Relaxed structures from a DFT study of these cases:
- bis(ethylbenzene)molybdenum adsorbed on a full inhibitor layer of bis(dimethylamino)dimethylsilane (bound by SiMe2(NMe2)2 → SiC6H17N2* + ½ H2; 2.0 per nm²) on bare Mo(110)
- the reaction Mo(PhEt)2 → C16H19Mo* + H* (by C-H scission; Mo(PhEt)2 = bis(ethylbenzene)molybdenum) at a full inhibitor layer of bis(dimethylamino)dimethylsilane (bound by SiMe2(NMe2)2 → SiC6H17N2* + ½ H2; 2.0 per nm²) on bare Mo(110)
- the reaction [C6H17N2Si]* + Mo(PhEt)2 → [C6H17N2Si]Mo(PhEt)* + PhEt (Mo(PhEt)2 = bis(ethylbenzene)molybdenum) at a full inhibitor layer of bis(dimethylamino)dimethylsilane (bound by SiMe2(NMe2)2 → SiC6H17N2* + ½ H2; 2.0 per nm²) on bare Mo(110)
- the reaction Mo(PhEt)2 → Mo(PhEt)* + PhEt* (Mo(PhEt)2 = bis(ethylbenzene)molybdenum) at a full inhibitor layer of bis(dimethylamino)dimethylsilane (bound by SiMe2(NMe2)2 → SiC6H17N2* + ½ H2; 2.0 per nm²) on bare Mo(110)
- bis(ethylbenzene)molybdenum adsorbed on a full inhibitor layer of bis(dimethylamino)dimethylsilane (bound by SiMe2(NMe2)2 → SiC6H17N2* + ½ H2; 2.0 per nm²), less one molecule per cell, on bare Mo(110)
- the reaction Mo(PhEt)2 → C16H19Mo* + H* (by C-H scission; Mo(PhEt)2 = bis(ethylbenzene)molybdenum) at a full inhibitor layer of bis(dimethylamino)dimethylsilane (bound by SiMe2(NMe2)2 → SiC6H17N2* + ½ H2; 2.0 per nm²), less one molecule per cell, on bare Mo(110)

They can include metastable forms and reference structures, such as a clean host or a free molecule. Learned potentials proposed many of the starting structures, and made any amorphous part.

A slab (C34H71Mo89N6Si3), relaxed in r2SCAN+rVV10 with the first 44 atoms held:
203
Lattice="12.9631 0 0 -6.1003 11.8623 0 0 0 32.5" pbc="T T F"
Mo 6.482 0 6
Mo 9.15 0.539 6
Mo 11.819 1.078 6
Mo 1.525 1.618 6
Mo 4.194 2.157 6
Mo 6.863 2.696 6
Mo 9.532 3.235 6
Mo -0.762 3.774 6
Mo 1.906 4.314 6
Mo 4.575 4.853 6
Mo 7.244 5.392 6
Mo -3.05 5.931 6
Mo -0.381 6.47 6
Mo 2.288 7.01 6
Mo 4.957 7.549 6
Mo 7.625 8.088 6
Mo -2.669 8.627 6
Mo 0 9.166 6
Mo 2.669 9.706 6
Mo 5.338 10.245 6
Mo -4.957 10.784 6
Mo -2.288 11.323 6
Mo 0 0 8.223
Mo 2.669 0.539 8.223
Mo 5.338 1.078 8.223
Mo 8.007 1.618 8.223
Mo 10.676 2.157 8.223
Mo 0.381 2.696 8.223
Mo 3.05 3.235 8.223
Mo 5.719 3.774 8.223
Mo 8.388 4.314 8.223
Mo -1.906 4.853 8.223
Mo 0.763 5.392 8.223
Mo 3.431 5.931 8.223
Mo 6.1 6.47 8.223
Mo 8.769 7.01 8.223
Mo -1.525 7.549 8.223
Mo 1.144 8.088 8.223
Mo 3.813 8.627 8.223
Mo 6.482 9.166 8.223
Mo -3.813 9.706 8.223
Mo -1.144 10.245 8.223
Mo 1.525 10.784 8.223
Mo 4.194 11.323 8.223
Mo 6.87 2.685 10.432
Mo -0.379 6.456 10.443
Mo 2.263 7.024 10.421
Mo 5.361 10.237 10.44
Mo -4.972 10.797 10.437
Mo 6.479 0.003 10.46
Mo 9.163 0.545 10.477
Mo 11.812 1.074 10.465
Mo 1.546 1.628 10.465
Mo 4.199 2.159 10.463
Mo 9.516 3.23 10.477
Mo -0.791 3.758 10.461
Mo 1.912 4.32 10.473
Mo 4.561 4.85 10.456
Mo 7.254 5.404 10.474
Mo -3.045 5.942 10.475
Mo 4.943 7.543 10.468
Mo 7.635 8.098 10.475
Mo -2.677 8.62 10.481
Mo -0.007 9.165 10.458
Mo 2.671 9.716 10.459
Mo -2.287 11.311 10.462
Mo 5.65 3.801 12.546
Mo 0.812 5.367 12.543
Mo 2.679 0.571 12.568
Mo 5.321 1.094 12.589
Mo 7.967 1.649 12.639
Mo 0.369 2.686 12.557
Mo 8.403 4.344 12.582
Mo -1.934 4.826 12.586
Mo 3.468 5.912 12.627
Mo 6.122 6.521 12.62
Mo -1.487 7.512 12.63
Mo 1.171 8.054 12.56
Mo 3.816 8.605 12.564
Mo 6.491 9.186 12.575
Mo -3.75 9.71 12.643
Mo -1.152 10.296 12.641
Mo 1.541 10.715 12.623
Mo 4.16 11.328 12.616
Mo 6.866 11.85 12.578
Mo 10.713 2.103 12.753
Mo 2.983 3.195 12.757
Mo 8.711 7.038 12.756
C 4.963 5.347 14.328
H 5.565 4.359 14.434
C -2.644 10.004 14.648
C 3.1 10.928 14.584
H 5.712 6.104 14.7
H -1.545 10.26 14.734
H 2.012 10.626 14.686
H -2.367 5.54 14.866
H 0.755 3.256 15.015
H 8.615 3.613 14.988
H -0.608 5.448 15.039
N -1.386 7.392 14.995
H 7.74 9.508 15.03
H 5.782 1.511 15.103
N 7.871 1.637 15.06
H 0.721 7.345 15.103
H 3.607 10.109 15.11
H -0.113 1.106 15.17
N 10.786 1.578 15.183
H 1.229 4.964 15.195
N 8.639 7.573 15.223
H 3.915 7.707 15.168
H 6.604 8.165 15.23
H -3.115 10.838 15.186
H 5.69 11.553 15.181
N 2.807 3.59 15.312
H 6.909 3.462 15.383
C -1.497 5.982 15.375
H 0.017 8.953 15.359
H 0.484 11.822 15.362
Si 9.289 0.649 15.504
H 2.37 1.552 15.498
H 10.353 3.618 15.516
Si -2.762 8.402 15.541
C 11.917 0.701 15.586
C 6.638 1.023 15.593
C 7.888 3.022 15.554
C 1.411 3.95 15.556
C -0.116 7.89 15.568
C 7.576 8.559 15.555
H 4.05 1.95 15.818
Si 3.925 4.921 15.797
H 7.355 6.015 15.8
H -0.982 3.132 15.93
H 9.055 5.597 15.909
C 3.03 2.29 15.968
C 10.938 2.825 15.961
C 8.342 6.397 16.067
C 3.504 7.637 16.182
H 2.651 8.325 16.239
H -1.598 5.839 16.464
N 3.082 6.28 16.461
H 8.118 3.082 16.631
H 1.155 3.903 16.628
H 7.539 8.751 16.639
H 12.004 0.652 16.681
H 6.554 1.175 16.68
H -0.081 7.715 16.652
H 4.266 7.994 16.898
H 2.809 2.337 17.045
H 10.651 2.689 17.01
H 5.495 3.313 16.994
H 1.485 0.295 17.128
H 8.333 6.666 17.133
C 4.96 4.235 17.216
C 9.205 0.374 17.372
C -2.599 8.474 17.411
H 5.701 4.988 17.507
H 2.266 11.573 17.6
H -1.783 9.138 17.702
H 4.008 11.736 17.731
C 2.506 6.176 17.788
H -2.399 7.491 17.849
H 1.635 6.836 17.879
H -3.501 8.867 17.883
H 3.819 0.355 18.04
H 9.074 1.285 17.963
H 2.169 5.16 17.994
C -4.371 11.618 18.036
H 4.338 4.041 18.095
H -0.169 2.805 18.166
H 6.572 10.879 18.324
H 3.22 6.46 18.579
C -3.052 11.652 18.553
H -1.899 4.551 18.661
C -5.378 10.892 18.714
H 6.449 8.057 18.846
H 11.48 2.136 19.115
C -0.647 2.842 19.149
H 2.024 3.392 19.274
C -1.165 4.256 19.415
H -0.348 4.981 19.39
C -2.746 10.944 19.74
C 6.713 7.961 19.903
C -5.087 10.183 19.91
H 7.666 7.431 19.959
C 1.699 2.775 20.104
H -1.74 10.971 20.143
Mo 1.647 0.505 20.197
C 0.338 2.374 20.179
H -1.64 4.323 20.395
H 5.951 7.347 20.386
C -3.757 10.211 20.408
H 5.854 9.854 20.494
C 6.817 9.34 20.562
H 3.675 2.654 20.993
C 2.637 2.355 21.078
H 11.857 1.245 21.337
C -0.07 1.558 21.268
H -3.523 9.68 21.325
H 7.044 9.229 21.626
C 2.22 1.528 22.149
C 0.863 1.135 22.246
H 2.939 1.189 22.886
H 0.54 0.501 23.064

A slab (C34H71Mo89N6Si3), relaxed in r2SCAN+rVV10 with the first 44 atoms held:
203
Lattice="12.9631 0 0 -6.1003 11.8623 0 0 0 32.5" pbc="T T F"
Mo 6.482 0 6
Mo 9.15 0.539 6
Mo 11.819 1.078 6
Mo 1.525 1.618 6
Mo 4.194 2.157 6
Mo 6.863 2.696 6
Mo 9.532 3.235 6
Mo -0.762 3.774 6
Mo 1.906 4.314 6
Mo 4.575 4.853 6
Mo 7.244 5.392 6
Mo -3.05 5.931 6
Mo -0.381 6.47 6
Mo 2.288 7.01 6
Mo 4.957 7.549 6
Mo 7.625 8.088 6
Mo -2.669 8.627 6
Mo 0 9.166 6
Mo 2.669 9.706 6
Mo 5.338 10.245 6
Mo -4.957 10.784 6
Mo -2.288 11.323 6
Mo 0 0 8.223
Mo 2.669 0.539 8.223
Mo 5.338 1.078 8.223
Mo 8.007 1.618 8.223
Mo 10.676 2.157 8.223
Mo 0.381 2.696 8.223
Mo 3.05 3.235 8.223
Mo 5.719 3.774 8.223
Mo 8.388 4.314 8.223
Mo -1.906 4.853 8.223
Mo 0.763 5.392 8.223
Mo 3.431 5.931 8.223
Mo 6.1 6.47 8.223
Mo 8.769 7.01 8.223
Mo -1.525 7.549 8.223
Mo 1.144 8.088 8.223
Mo 3.813 8.627 8.223
Mo 6.482 9.166 8.223
Mo -3.813 9.706 8.223
Mo -1.144 10.245 8.223
Mo 1.525 10.784 8.223
Mo 4.194 11.323 8.223
Mo 6.87 2.685 10.431
Mo -0.377 6.455 10.446
Mo 2.262 7.022 10.424
Mo 5.36 10.239 10.44
Mo -4.972 10.796 10.436
Mo 6.479 0.003 10.459
Mo 9.163 0.545 10.478
Mo 11.811 1.075 10.465
Mo 1.545 1.627 10.465
Mo 4.198 2.158 10.463
Mo 9.516 3.23 10.478
Mo -0.79 3.76 10.461
Mo 1.913 4.319 10.475
Mo 4.561 4.85 10.454
Mo 7.256 5.405 10.473
Mo -3.045 5.943 10.474
Mo 4.942 7.544 10.467
Mo 7.634 8.099 10.472
Mo -2.675 8.618 10.48
Mo -0.007 9.164 10.458
Mo 2.671 9.717 10.459
Mo -2.287 11.312 10.461
Mo 5.649 3.801 12.541
Mo 2.679 0.572 12.571
Mo 5.319 1.096 12.591
Mo 7.962 1.65 12.635
Mo 0.364 2.68 12.555
Mo 8.405 4.345 12.582
Mo -1.932 4.828 12.583
Mo 0.814 5.364 12.554
Mo 3.476 5.913 12.627
Mo 6.128 6.523 12.617
Mo -1.486 7.511 12.641
Mo 1.172 8.053 12.558
Mo 3.817 8.604 12.564
Mo 6.49 9.189 12.575
Mo -3.757 9.711 12.636
Mo -1.151 10.297 12.634
Mo 1.541 10.714 12.623
Mo 4.158 11.332 12.618
Mo 6.862 11.853 12.58
Mo 10.708 2.113 12.759
Mo 2.98 3.191 12.756
Mo 8.716 7.046 12.757
C 4.982 5.346 14.323
H 5.574 4.35 14.421
C -2.66 10.039 14.628
C 3.094 10.937 14.583
H 5.749 6.093 14.684
H -1.56 10.294 14.715
H 2.008 10.629 14.687
H -2.311 5.547 14.884
N 7.843 1.636 15.05
H 0.713 3.477 15.008
H 8.612 3.595 14.971
H 1.336 5.149 15.045
N -1.388 7.432 15.021
H 5.747 1.531 15.114
H 0.717 7.418 15.13
H 7.736 9.511 15.062
H 3.605 10.123 15.112
H -0.142 1.132 15.197
N 10.759 1.597 15.202
H -0.571 5.513 15.195
N 8.651 7.579 15.207
H 4.01 7.719 15.18
H 6.611 8.154 15.214
H -3.128 10.876 15.165
H 5.669 11.573 15.172
N 2.782 3.661 15.328
H 0.443 11.83 15.337
H 6.899 3.474 15.356
C -1.495 6.03 15.44
H -0.005 9.014 15.374
Si 9.263 0.657 15.507
C 7.871 3.022 15.537
C 1.418 4.157 15.505
Si -2.772 8.444 15.536
C 11.887 0.715 15.597
C 6.607 1.027 15.585
H 2.146 1.68 15.566
H 10.308 3.625 15.622
C -0.127 7.953 15.593
C 7.576 8.546 15.559
Si 3.976 4.927 15.816
H 9.012 5.556 15.754
H 3.857 1.919 15.885
H -0.996 3.152 15.913
H 7.345 6.079 15.884
C 2.873 2.362 16.02
C 10.932 2.827 16
C 8.381 6.388 16.04
H 2.64 8.294 16.135
C 3.548 7.678 16.172
H -1.68 5.924 16.521
N 3.236 6.312 16.53
H 8.091 3.086 16.615
H 1.136 4.245 16.566
H 7.533 8.704 16.643
H 11.96 0.651 16.692
H 6.536 1.16 16.674
H -0.091 7.789 16.679
H 4.234 8.144 16.901
H 5.42 3.167 16.95
H 2.655 2.453 17.096
H 10.713 2.657 17.064
H 8.518 6.603 17.109
H 1.168 0.168 17.236
C 5.008 4.146 17.186
C 9.146 0.369 17.37
H 5.841 4.813 17.426
C -2.621 8.598 17.406
H 2.244 11.513 17.565
H -1.845 9.327 17.655
H 6.14 10.448 17.696
C 2.601 6.231 17.827
H 1.635 6.755 17.824
H 3.967 11.794 17.767
H -2.355 7.655 17.895
H -3.545 8.957 17.864
H 8.927 1.267 17.955
H -0.039 2.912 18.057
H 4.414 4.035 18.098
H 2.412 5.195 18.114
H 6.276 7.418 18.117
C -4.932 11.432 18.14
C 6.963 10.533 18.401
H -0.296 5.369 18.463
H 3.219 6.688 18.616
H 3.054 0.365 18.861
C 0.158 3.325 19.049
H 10.915 1.722 19.095
H 1.236 3.506 19.104
H -1.681 4.483 19.112
C -3.861 11.54 19.058
C -0.604 4.641 19.216
C 6.21 7.358 19.205
H 4.928 9.091 19.38
H 5.452 6.612 19.452
H 7.173 7.001 19.579
C 6.953 9.732 19.572
C 5.865 8.722 19.809
C 11.55 1.562 19.959
C -0.212 2.304 20.084
Mo 0.287 0.068 20.187
H -0.425 5.075 20.202
C -3.864 10.758 20.237
C -4.932 9.86 20.489
H 10.252 0.052 20.827
C 11.172 0.613 20.942
H 5.703 8.618 20.886
H -3.051 10.845 20.949
C 0.613 2.077 21.215
H 1.541 2.63 21.314
H 8.028 9.264 21.396
C 12.001 0.402 22.069
C 0.245 1.128 22.203
H 5.622 11.534 22.82
H 0.887 0.961 23.059

A slab (C18H51Mo88N6Si3), relaxed in r2SCAN+rVV10 with the first 44 atoms held:
166
Lattice="12.9631 0 0 -6.1003 11.8623 0 0 0 27.5" pbc="T T F"
Mo 6.482 0 6
Mo 9.15 0.539 6
Mo 11.819 1.078 6
Mo 1.525 1.618 6
Mo 4.194 2.157 6
Mo 6.863 2.696 6
Mo 9.532 3.235 6
Mo -0.762 3.774 6
Mo 1.906 4.314 6
Mo 4.575 4.853 6
Mo 7.244 5.392 6
Mo -3.05 5.931 6
Mo -0.381 6.47 6
Mo 2.288 7.01 6
Mo 4.957 7.549 6
Mo 7.625 8.088 6
Mo -2.669 8.627 6
Mo 0 9.166 6
Mo 2.669 9.706 6
Mo 5.338 10.245 6
Mo -4.957 10.784 6
Mo -2.288 11.323 6
Mo 0 0 8.223
Mo 2.669 0.539 8.223
Mo 5.338 1.078 8.223
Mo 8.007 1.618 8.223
Mo 10.676 2.157 8.223
Mo 0.381 2.696 8.223
Mo 3.05 3.235 8.223
Mo 5.719 3.774 8.223
Mo 8.388 4.314 8.223
Mo -1.906 4.853 8.223
Mo 0.763 5.392 8.223
Mo 3.431 5.931 8.223
Mo 6.1 6.47 8.223
Mo 8.769 7.01 8.223
Mo -1.525 7.549 8.223
Mo 1.144 8.088 8.223
Mo 3.813 8.627 8.223
Mo 6.482 9.166 8.223
Mo -3.813 9.706 8.223
Mo -1.144 10.245 8.223
Mo 1.525 10.784 8.223
Mo 4.194 11.323 8.223
Mo 6.872 2.686 10.432
Mo -0.379 6.457 10.447
Mo 2.26 7.021 10.425
Mo 5.358 10.237 10.439
Mo -4.972 10.796 10.436
Mo 6.48 0.004 10.461
Mo 9.163 0.544 10.477
Mo 11.811 1.077 10.467
Mo 1.545 1.628 10.465
Mo 4.201 2.158 10.46
Mo 9.518 3.229 10.479
Mo -0.789 3.763 10.461
Mo 1.911 4.32 10.472
Mo 4.561 4.849 10.454
Mo 7.256 5.404 10.475
Mo -3.045 5.944 10.476
Mo 4.94 7.541 10.468
Mo 7.633 8.097 10.473
Mo -2.674 8.618 10.482
Mo -0.007 9.164 10.46
Mo 2.671 9.715 10.458
Mo -2.287 11.313 10.46
Mo 5.653 3.8 12.542
Mo 2.681 0.569 12.567
Mo 5.328 1.098 12.589
Mo 7.974 1.65 12.637
Mo 0.365 2.69 12.556
Mo 8.409 4.346 12.587
Mo -1.93 4.831 12.584
Mo 0.808 5.367 12.557
Mo 3.467 5.908 12.627
Mo 6.121 6.52 12.621
Mo 1.168 8.052 12.559
Mo 3.813 8.604 12.565
Mo 6.486 9.182 12.57
Mo -3.758 9.71 12.628
Mo -1.149 10.301 12.631
Mo 1.541 10.716 12.626
Mo 4.154 11.329 12.612
Mo 6.859 11.854 12.579
Mo -1.494 7.509 12.654
Mo 10.715 2.117 12.753
Mo 2.986 3.189 12.753
Mo 8.713 7.052 12.757
C 4.963 5.333 14.32
H 5.575 4.348 14.423
C -2.664 10.071 14.609
C 3.093 10.925 14.583
H 5.708 6.09 14.703
H -1.56 10.312 14.7
H 2 10.642 14.689
N 7.911 1.66 15.049
H 0.742 3.277 14.968
H 8.76 3.586 14.977
H -2.315 5.554 14.973
H 5.68 11.496 15.048
H -0.091 1.026 15.139
H 5.819 1.619 15.111
H 1.259 4.977 15.12
N -1.413 7.458 15.061
H 7.722 9.57 15.068
H 3.589 10.097 15.105
H -3.12 10.918 15.14
N 10.821 1.536 15.232
H 0.692 7.441 15.168
N 8.62 7.635 15.234
H 3.884 7.672 15.189
H 6.585 8.217 15.166
H 6.564 0.032 15.336
H 7.032 3.539 15.318
N 2.797 3.562 15.29
H -0.579 5.55 15.282
H -0.023 9.047 15.365
Si 9.299 0.638 15.519
C 11.937 0.605 15.534
H 2.267 1.547 15.519
C 7.98 3.048 15.528
C 1.408 3.966 15.506
C -1.51 6.063 15.516
Si -2.795 8.491 15.536
C 6.659 1.089 15.586
C -0.149 7.993 15.616
C 7.539 8.604 15.551
H 3.973 1.869 15.791
H 10.405 3.539 15.812
Si 3.936 4.876 15.788
H 8.992 5.624 15.82
H 7.313 6.12 15.857
C 2.973 2.259 15.959
H -0.889 3.045 15.966
C 11.047 2.716 16.094
C 8.333 6.448 16.064
C 3.487 7.59 16.207
H 2.617 8.256 16.273
N 3.108 6.221 16.488
H 12.05 0.454 16.618
H 8.175 3.109 16.611
H 1.13 3.951 16.573
H -1.689 5.988 16.602
H 7.445 8.751 16.638
H 6.591 1.224 16.675
H -0.111 7.861 16.707
H 5.504 3.223 16.902
H 4.246 7.966 16.916
H 2.783 2.328 17.041
H 8.41 6.678 17.136
H 10.894 2.476 17.156
C 4.998 4.15 17.162
C 9.171 0.351 17.379
H 5.765 4.884 17.431
C -2.672 8.737 17.402
H -1.816 9.374 17.636
H 2.244 11.529 17.585
C 2.516 6.091 17.805
H -3.56 9.245 17.787
H 3.978 11.734 17.756
H 1.576 6.655 17.864
H 9.006 1.256 17.97
H 2.289 5.05 18.037
H -2.555 7.807 17.967
H 4.409 3.956 18.062
H 3.181 6.471 18.596

A slab (C34H71Mo89N6Si3), relaxed in r2SCAN+rVV10 with the first 44 atoms held:
203
Lattice="12.9631 0 0 -6.1003 11.8623 0 0 0 32.5" pbc="T T F"
Mo 6.482 0 6
Mo 9.15 0.539 6
Mo 11.819 1.078 6
Mo 1.525 1.618 6
Mo 4.194 2.157 6
Mo 6.863 2.696 6
Mo 9.532 3.235 6
Mo -0.762 3.774 6
Mo 1.906 4.314 6
Mo 4.575 4.853 6
Mo 7.244 5.392 6
Mo -3.05 5.931 6
Mo -0.381 6.47 6
Mo 2.288 7.01 6
Mo 4.957 7.549 6
Mo 7.625 8.088 6
Mo -2.669 8.627 6
Mo 0 9.166 6
Mo 2.669 9.706 6
Mo 5.338 10.245 6
Mo -4.957 10.784 6
Mo -2.288 11.323 6
Mo 0 0 8.223
Mo 2.669 0.539 8.223
Mo 5.338 1.078 8.223
Mo 8.007 1.618 8.223
Mo 10.676 2.157 8.223
Mo 0.381 2.696 8.223
Mo 3.05 3.235 8.223
Mo 5.719 3.774 8.223
Mo 8.388 4.314 8.223
Mo -1.906 4.853 8.223
Mo 0.763 5.392 8.223
Mo 3.431 5.931 8.223
Mo 6.1 6.47 8.223
Mo 8.769 7.01 8.223
Mo -1.525 7.549 8.223
Mo 1.144 8.088 8.223
Mo 3.813 8.627 8.223
Mo 6.482 9.166 8.223
Mo -3.813 9.706 8.223
Mo -1.144 10.245 8.223
Mo 1.525 10.784 8.223
Mo 4.194 11.323 8.223
Mo 6.863 2.712 10.427
Mo -0.378 6.461 10.445
Mo 2.268 7.019 10.429
Mo 5.361 10.232 10.433
Mo 6.482 0.013 10.46
Mo 9.155 0.549 10.471
Mo 11.807 1.063 10.455
Mo 1.53 1.606 10.464
Mo 4.184 2.146 10.474
Mo 9.523 3.234 10.466
Mo -0.782 3.752 10.46
Mo 1.912 4.335 10.467
Mo 4.564 4.857 10.478
Mo 7.258 5.411 10.473
Mo -3.043 5.936 10.473
Mo 4.938 7.537 10.474
Mo 7.634 8.091 10.474
Mo -2.681 8.621 10.481
Mo -0.006 9.16 10.451
Mo 2.669 9.715 10.456
Mo -4.959 10.8 10.459
Mo -2.284 11.291 10.455
Mo 0.342 2.692 12.534
Mo 0.832 5.354 12.539
Mo 5.377 1.117 12.552
Mo 7.972 1.684 12.62
Mo 5.641 3.803 12.58
Mo 8.406 4.349 12.585
Mo -1.935 4.821 12.592
Mo 6.118 6.511 12.632
Mo -1.462 7.496 12.605
Mo 1.178 8.068 12.573
Mo 3.819 8.6 12.559
Mo 6.475 9.166 12.579
Mo -3.755 9.686 12.645
Mo -1.146 10.269 12.647
Mo 1.531 10.715 12.621
Mo 4.12 11.325 12.615
Mo 6.836 11.84 12.572
Mo 2.596 0.622 12.73
Mo 10.713 2.117 12.72
Mo 3.035 3.171 12.66
Mo 3.477 5.925 12.71
Mo 8.73 7.01 12.754
H 4.302 0.017 13.571
C 4.893 5.538 14.508
H 5.171 4.439 14.611
H 5.903 6.062 14.615
C -2.571 9.851 14.632
C 2.968 11.059 14.581
C 2.576 1.768 14.748
H 2.85 2.868 14.679
H -1.48 10.132 14.733
H 1.856 10.861 14.676
H -2.262 5.442 14.784
H -0.177 0.952 14.936
H 8.81 3.727 14.86
H -0.479 5.348 14.898
N -1.28 7.291 14.943
N 7.911 1.826 15.015
H 0.839 7.269 15.012
H 7.873 9.409 14.96
H 5.516 11.478 15.003
N 10.796 1.593 15.11
H 1.551 1.861 15.128
H 5.833 1.882 15.083
H 1.888 4.714 15.145
H 3.387 10.218 15.132
H 7.067 3.727 15.216
N 8.753 7.469 15.185
H 6.732 8.07 15.21
H -3.063 10.669 15.163
C -1.367 5.872 15.27
H 0.108 8.865 15.304
H 6.5 0.267 15.368
C 11.855 0.605 15.411
C 8.013 3.227 15.43
H 4.002 8.398 15.409
H 4.239 0.594 15.516
Si 9.256 0.771 15.493
C -0.003 7.797 15.495
Si -2.653 8.272 15.532
C 7.704 8.472 15.503
C 6.642 1.328 15.575
H -0.798 3.084 15.651
H 10.481 3.601 15.708
H 7.488 5.897 15.765
C 3.471 1.265 15.913
C 11.148 2.776 15.917
H 9.202 5.54 15.961
C 8.451 6.315 16.054
H -5.046 11.785 16.072
C 1.873 4.81 16.241
H 5.252 9.363 16.216
H 4.02 2.104 16.35
Si 4.405 5.878 16.314
H -1.442 5.685 16.356
C 4.475 8.601 16.378
H 12.03 0.533 16.494
H 8.224 3.331 16.507
H 0.839 4.994 16.543
N 2.7 5.929 16.646
H 0.067 7.604 16.573
H 7.684 8.684 16.58
H 6.581 1.511 16.658
H 2.168 3.837 16.663
N 5.024 7.38 16.911
H 11.12 2.545 16.99
H 4.966 3.559 17.012
H 3.714 9.047 17.042
C -4.479 11.704 16.987
C 2.855 0.519 17.071
H 8.389 6.623 17.107
C 9.197 0.545 17.362
C 5.194 4.555 17.395
H 6.283 4.641 17.441
C -2.461 8.335 17.397
H 2.254 11.766 17.632
H 10.103 0.044 17.718
H -1.694 9.061 17.676
H -2.177 7.367 17.82
H 9.094 1.48 17.92
H 0.015 3.496 17.915
C 2.347 6.516 17.933
H 2.548 7.59 17.942
H -3.382 8.655 17.886
H 7.024 10.435 17.969
H 1.278 6.377 18.118
C -4.966 10.905 18.051
C 5.581 7.559 18.232
H 6.385 8.307 18.217
C 3.626 0.343 18.258
H 4.578 0.857 18.351
H 4.812 4.604 18.419
H 6.004 6.631 18.613
C 0.368 3 18.809
H 2.275 4.035 18.823
H 2.874 6.08 18.798
Mo 1.589 1.056 18.977
H 11.551 1.769 19.046
H 4.827 7.913 18.956
C -4.174 10.711 19.211
C 1.651 3.307 19.322
C -2.915 11.352 19.299
C -0.434 2.021 19.44
H -4.53 10.087 20.023
H 4.18 3.219 20.225
H -2.307 11.225 20.189
C 2.146 2.662 20.487
C 0.048 1.369 20.605
H 12.409 0.611 21.092
C 1.318 1.709 21.131
C 3.486 3.037 21.051
H 3.027 5.133 21.378
H 3.888 2.194 21.62
C 3.406 4.278 21.942
H 1.691 1.191 22.009
H 4.387 4.541 22.34
H 2.73 4.11 22.783
